Relaxed structures: Fm-3m LuS(100) on Pmc21 AlInN2(010) [wurtzite (10-10)]

6 cells of LuS(100) on 5 of AlInN2(010), with [001] along [001]; the film is strained by +2.6% and +0.5% in the plane and −0.1% along its normal. The learned potential PET-MAD placed the film on the substrate, for up to three pairs of terminations. DFT then relaxed up to 6 Å on each side of the interface, with the rest of the substrate held and the rest of the film rigid, and the same atoms of each slab alone.

The interface (40 Al, 40 In, 30 Lu, 80 N and 30 S atoms), relaxed in r2SCAN+rVV10:
220
Lattice="0 5.3682 0 -16.4402 0 0 0 0 48" pbc="T T F"
N -13.153 3.134 6.584
N -9.864 3.134 6.584
N -6.577 3.134 6.584
N -3.288 3.134 6.584
N 0 3.134 6.584
In -13.154 5.17 6.743
In -9.866 5.17 6.743
In -6.578 5.17 6.743
In -3.29 5.17 6.743
In -0.002 5.17 6.743
Al -14.796 2.661 7.367
Al -11.508 2.661 7.367
Al -8.22 2.661 7.367
Al -4.932 2.661 7.367
Al -1.644 2.661 7.367
N -14.798 0.783 7.607
N -11.51 0.783 7.607
N -8.222 0.783 7.607
N -4.934 0.783 7.607
N -1.646 0.783 7.607
N -14.797 3.475 9.132
N -11.509 3.475 9.132
N -8.221 3.475 9.132
N -4.933 3.475 9.132
N -1.645 3.475 9.132
Al -14.796 5.346 9.347
Al -11.508 5.346 9.347
Al -8.22 5.346 9.347
Al -4.932 5.346 9.347
Al -1.644 5.346 9.347
N -13.153 0.509 10.163
N -9.865 0.509 10.163
N -6.577 0.509 10.163
N -3.289 0.509 10.163
N -0.001 0.509 10.163
In -13.153 2.694 10.227
In -9.865 2.694 10.227
In -6.577 2.694 10.227
In -3.289 2.694 10.227
In -0.001 2.694 10.227
N -13.152 3.183 12.337
N -9.864 3.183 12.337
N -6.576 3.183 12.337
N -3.288 3.183 12.337
N 0 3.183 12.337
In -13.152 5.364 12.258
In -9.864 5.364 12.258
In -6.576 5.364 12.258
In -3.288 5.364 12.258
In 0 5.364 12.258
Al -14.796 2.673 13.201
Al -11.508 2.673 13.201
Al -8.22 2.673 13.201
Al -4.932 2.673 13.201
Al -1.644 2.673 13.201
N -14.796 0.796 13.353
N -11.508 0.796 13.353
N -8.22 0.796 13.353
N -4.932 0.796 13.353
N -1.644 0.796 13.353
N -14.796 3.481 14.897
N -11.508 3.481 14.897
N -8.22 3.481 14.897
N -4.932 3.481 14.897
N -1.644 3.481 14.897
Al -14.796 5.357 15.049
Al -11.508 5.357 15.049
Al -8.22 5.357 15.049
Al -4.932 5.357 15.049
Al -1.644 5.357 15.049
N -13.152 0.499 15.913
N -9.864 0.499 15.913
N -6.576 0.499 15.913
N -3.288 0.499 15.913
N 0 0.499 15.913
In -13.152 2.68 15.992
In -9.864 2.68 15.992
In -6.576 2.68 15.992
In -3.288 2.68 15.992
In 0 2.68 15.992
In -13.152 5.364 18.02
In -9.864 5.364 18.02
In -6.576 5.364 18.02
In -3.288 5.364 18.02
In 0 5.364 18.02
N -13.152 3.183 18.099
N -9.864 3.183 18.099
N -6.576 3.183 18.099
N -3.288 3.183 18.099
N 0 3.183 18.099
Al -14.796 2.673 18.963
Al -11.508 2.673 18.963
Al -8.22 2.673 18.963
Al -4.932 2.673 18.963
Al -1.644 2.673 18.963
N -14.796 0.796 19.115
N -11.508 0.796 19.115
N -8.22 0.796 19.115
N -4.932 0.796 19.115
N -1.644 0.796 19.115
N -14.796 3.481 20.659
N -11.508 3.481 20.659
N -8.22 3.481 20.659
N -4.932 3.481 20.659
N -1.644 3.481 20.659
Al -14.796 5.357 20.811
Al -11.508 5.357 20.811
Al -8.22 5.357 20.811
Al -4.932 5.357 20.811
Al -1.644 5.357 20.811
N -13.152 0.499 21.675
N -9.864 0.499 21.675
N -6.576 0.499 21.675
N -3.288 0.499 21.675
N 0 0.499 21.675
In -13.152 2.68 21.755
In -9.864 2.68 21.755
In -6.576 2.68 21.755
In -3.288 2.68 21.755
In 0 2.68 21.755
In -16.4 0.002 23.773
In -13.154 0.014 23.842
In -9.898 0.004 23.769
N -6.573 3.192 23.831
N -3.276 3.192 23.833
In -6.519 5.362 23.763
In -3.324 5.363 23.768
N -16.436 3.194 23.861
N -13.146 3.187 23.888
N -9.863 3.195 23.864
Al -14.822 2.693 24.736
Al -11.476 2.691 24.743
Al -8.201 2.668 24.706
Al -4.921 2.698 24.681
Al -1.653 2.663 24.725
N -8.207 0.795 24.753
N -1.642 0.788 24.765
N -4.926 0.836 24.917
N -14.794 0.819 24.981
N -11.504 0.814 24.971
N -4.925 3.577 26.304
N -1.675 3.448 26.418
N -14.828 3.527 26.437
N -8.168 3.458 26.402
Al -8.173 5.339 26.392
Al -1.671 5.332 26.414
N -11.467 3.515 26.458
Al -14.939 0.025 26.704
Al -11.372 0.023 26.691
Al -4.91 0.049 26.656
In -13.161 2.667 27.337
N -9.663 0.474 27.469
N -6.663 0.508 27.503
N -3.181 0.498 27.487
N -0.197 0.475 27.502
In -6.456 2.752 27.523
In -3.393 2.796 27.6
N -13.129 0.525 27.703
In -9.809 2.818 27.71
In -0.031 2.804 27.713
Lu -8.199 0.489 29.09
Lu -1.741 0.516 29.131
Lu -13.078 0.446 29.838
S -13.034 3.138 30.444
S -7.592 3.213 30.545
Lu -4.763 3.169 30.534
S -15.658 0.456 30.635
S -4.673 0.486 30.608
S -2.006 3.228 30.618
S -10.475 0.447 30.662
Lu -15.806 3.145 30.695
Lu -10.271 3.137 30.725
S -13.014 0.476 33.215
S -7.533 0.496 33.25
Lu -4.777 0.495 33.192
Lu -13.005 3.16 33.233
Lu -7.545 3.182 33.194
S -4.791 3.176 33.241
Lu -2.034 3.187 33.231
Lu -15.745 0.481 33.268
Lu -10.276 0.477 33.278
S -2.033 0.501 33.271
S -15.738 3.164 33.311
S -10.274 3.161 33.324
S -15.745 0.488 35.946
Lu -13.005 0.488 35.946
S -10.265 0.488 35.946
Lu -7.525 0.488 35.946
S -4.785 0.488 35.946
Lu -2.045 0.488 35.946
Lu -15.745 3.172 35.946
S -13.005 3.172 35.946
Lu -10.265 3.172 35.946
S -7.525 3.172 35.946
Lu -4.785 3.172 35.946
S -2.045 3.172 35.946
Lu -15.744 0.489 38.634
S -13.004 0.489 38.576
Lu -10.264 0.489 38.634
S -7.524 0.489 38.576
Lu -4.783 0.489 38.634
S -2.044 0.489 38.576
S -15.744 3.173 38.576
Lu -13.004 3.173 38.634
S -10.264 3.173 38.576
Lu -7.524 3.173 38.634
S -4.784 3.173 38.576
Lu -2.043 3.173 38.634
Lu -13.002 0.488 41.132
Lu -7.522 0.488 41.132
Lu -2.042 0.488 41.132
Lu -15.742 3.172 41.132
Lu -10.262 3.172 41.132
Lu -4.782 3.172 41.132
S -15.741 0.489 41.432
S -10.261 0.489 41.432
S -4.781 0.489 41.432
S -13.002 3.173 41.432
S -7.521 3.173 41.432
S -2.041 3.173 41.432

The strained slab of Fm-3m LuS(100) alone (30 Lu and 30 S atoms), relaxed in r2SCAN+rVV10:
60
Lattice="0 5.3682 0 -16.4402 0 0 0 0 24" pbc="T T F"
S -15.726 0.537 6.482
S -10.246 0.537 6.481
S -4.766 0.537 6.482
S -12.986 3.221 6.482
S -7.506 3.221 6.482
S -2.026 3.221 6.482
Lu -12.986 0.537 6.869
Lu -7.507 0.537 6.869
Lu -2.026 0.537 6.869
Lu -15.726 3.221 6.869
Lu -10.246 3.221 6.869
Lu -4.766 3.221 6.869
Lu -15.726 0.537 9.246
Lu -10.246 0.537 9.246
Lu -4.766 0.537 9.246
Lu -12.985 3.221 9.246
Lu -7.506 3.221 9.246
Lu -2.026 3.221 9.246
S -12.986 0.537 9.41
S -7.506 0.537 9.41
S -2.026 0.537 9.41
S -15.726 3.221 9.41
S -10.246 3.221 9.411
S -4.766 3.221 9.41
S -15.726 0.537 12.003
Lu -12.986 0.537 12.003
S -10.246 0.537 12.003
Lu -7.506 0.537 12.003
S -4.766 0.537 12.003
Lu -2.026 0.537 12.003
Lu -15.726 3.221 12.003
S -12.986 3.221 12.003
Lu -10.246 3.221 12.003
S -7.506 3.221 12.003
Lu -4.766 3.221 12.003
S -2.026 3.221 12.003
S -12.985 0.539 14.633
S -7.505 0.539 14.633
S -2.025 0.539 14.633
S -15.725 3.223 14.633
S -10.245 3.223 14.633
S -4.765 3.223 14.633
Lu -15.725 0.538 14.691
Lu -10.245 0.538 14.691
Lu -4.765 0.538 14.691
Lu -12.985 3.222 14.691
Lu -7.505 3.222 14.691
Lu -2.025 3.222 14.691
Lu -12.984 0.537 17.189
Lu -7.504 0.537 17.189
Lu -2.024 0.537 17.189
Lu -15.724 3.221 17.189
Lu -10.244 3.221 17.189
Lu -4.764 3.221 17.189
S -15.723 0.538 17.489
S -10.243 0.538 17.489
S -4.763 0.538 17.489
S -12.983 3.222 17.489
S -7.503 3.222 17.489
S -2.023 3.222 17.489
